Relaxed structures from a DFT study of gaseous RuH2; name: ruthenium dihydride

They can include metastable forms and fragments. An ion may have rearranged or come apart. Learned potentials proposed many of the starting structures.

The neutral form of RuH2 (2 H and 1 Ru atoms, triplet), relaxed in ωB97X-D3(BJ):
3
pbc="F F F"
Ru -0.631 -0.021 -0.524
H -0.178 0.613 0.833
H 0.809 -0.593 -0.309

The cation of RuH2 (2 H and 1 Ru atoms, charge +1, quartet), relaxed in ωB97X-D3(BJ):
3
pbc="F F F"
Ru 0.412 0.454 0.997
H 0.146 -0.428 -0.552
H -0.558 -0.025 -0.445

The anion of RuH2 (2 H and 1 Ru atoms, charge -1, quartet), relaxed in ωB97X-D3(BJ):
3
pbc="F F F"
Ru -0.023 -0.002 -0.023
H -1.022 1.104 0.96
H 1.045 -1.102 -0.937
